Relaxed crystal structures

PdPS (C2/c), relaxed in r2SCAN+rVV10:
{"group": "C2/c", "cell": {"a": 14.675, "b": 5.684, "c": 5.705, "beta": 113.81}, "sites": [["Pd", "8f", 0.8881, 0.2473, 0.5429], ["P", "8f", 0.9185, 0.1306, 0.1963], ["S", "8f", 0.8479, 0.3641, 0.8873]]}

K2PdP2 (I41/amd), relaxed in r2SCAN+rVV10:
{"group": "I4_1/amd", "origin": 2, "cell": {"a": 5.909, "c": 29.811}, "sites": [["Pd", "8c", 0, 0, 0], ["P", "16h", 0, 0.5684, 0.1963], ["K", "8e", 0, 0.25, 0.1041], ["K", "8e", 0, 0.25, 0.4659]]}

PdP2Br2 (P21/c), relaxed in r2SCAN:
{"group": "P2_1/c", "cell": {"a": 8.05, "b": 5.759, "c": 5.867, "beta": 104.25}, "sites": [["Pd", "2a", 0, 0, 0], ["P", "4e", 0.0535, 0.1231, 0.6461], ["Br", "4e", 0.3279, 0.0238, 0.6785]]}

PdPBr (Cmcm), relaxed in r2SCAN:
{"group": "Cmcm", "cell": {"a": 3.554, "b": 21.818, "c": 3.48}, "sites": [["Pd", "4c", 0, 0.5966, 0.25], ["P", "4c", 0, 0.0324, 0.25], ["Br", "4c", 0, 0.1789, 0.25]]}

PdP2H2 (P21/c), relaxed in r2SCAN+rVV10:
{"group": "P2_1/c", "cell": {"a": 4.588, "b": 5.827, "c": 5.874, "beta": 119.66}, "sites": [["Pd", "2a", 0, 0, 0], ["P", "4e", 0.092, 0.1251, 0.6623], ["H", "4e", 0.4454, 0.0814, 0.7644]]}
